Relaxed crystal structures

Mo3Ir (Pm-3n), relaxed in r2SCAN:
{"group": "Pm-3n", "cell": {"a": 4.967}, "sites": [["Mo", "6c", 0.25, 0, 0.5], ["Ir", "2a", 0, 0, 0]]}

Mo3Ge (Pm-3n), relaxed in r2SCAN:
{"group": "Pm-3n", "cell": {"a": 4.934}, "sites": [["Mo", "6c", 0.25, 0, 0.5], ["Ge", "2a", 0, 0, 0]]}

VMo3 (Fm-3m), relaxed in r2SCAN:
{"group": "Fm-3m", "cell": {"a": 6.214}, "sites": [["V", "4a", 0, 0, 0], ["Mo", "4b", 0.5, 0.5, 0.5], ["Mo", "8c", 0.25, 0.25, 0.25]]}

TiMo3 (Immm), relaxed in r2SCAN:
{"group": "Immm", "cell": {"a": 3.159, "b": 4.413, "c": 8.959}, "sites": [["Ti", "2a", 0, 0, 0], ["Mo", "2c", 0.5, 0.5, 0], ["Mo", "4j", 0.5, 0, 0.2569]]}

NbMo3 (Immm), relaxed in r2SCAN:
{"group": "Immm", "cell": {"a": 3.182, "b": 4.502, "c": 9.021}, "sites": [["Nb", "2a", 0, 0, 0], ["Mo", "2c", 0.5, 0.5, 0], ["Mo", "4j", 0.5, 0, 0.2531]]}

Mo3Cr (Fm-3m), relaxed in r2SCAN:
{"group": "Fm-3m", "cell": {"a": 6.181}, "sites": [["Mo", "4a", 0, 0, 0], ["Mo", "8c", 0.25, 0.25, 0.25], ["Cr", "4b", 0.5, 0.5, 0.5]]}

Mo3Pt (Pm-3n), relaxed in r2SCAN:
{"group": "Pm-3n", "cell": {"a": 4.985}, "sites": [["Mo", "6c", 0.25, 0, 0.5], ["Pt", "2a", 0, 0, 0]]}

Mo3Os (Pm-3n), relaxed in r2SCAN:
{"group": "Pm-3n", "cell": {"a": 4.97}, "sites": [["Mo", "6c", 0.25, 0, 0.5], ["Os", "2a", 0, 0, 0]]}

Mo3Ru (Pm-3n), relaxed in r2SCAN:
{"group": "Pm-3n", "cell": {"a": 4.957}, "sites": [["Mo", "6c", 0.25, 0, 0.5], ["Ru", "2a", 0, 0, 0]]}

Mo3B (Cmcm), relaxed in r2SCAN:
{"group": "Cmcm", "cell": {"a": 3.143, "b": 9.151, "c": 7.31}, "sites": [["Mo", "4c", 0, 0.058, 0.25], ["Mo", "8f", 0, 0.3548, 0.0566], ["B", "4c", 0, 0.7561, 0.25]]}

Mo3Ni (Pm-3n), relaxed in r2SCAN:
{"group": "Pm-3n", "cell": {"a": 4.857}, "sites": [["Mo", "6c", 0.25, 0, 0.5], ["Ni", "2a", 0, 0, 0]]}

Mo3Pd (Pm-3n), relaxed in r2SCAN:
{"group": "Pm-3n", "cell": {"a": 4.972}, "sites": [["Mo", "6c", 0.25, 0, 0.5], ["Pd", "2a", 0, 0, 0]]}
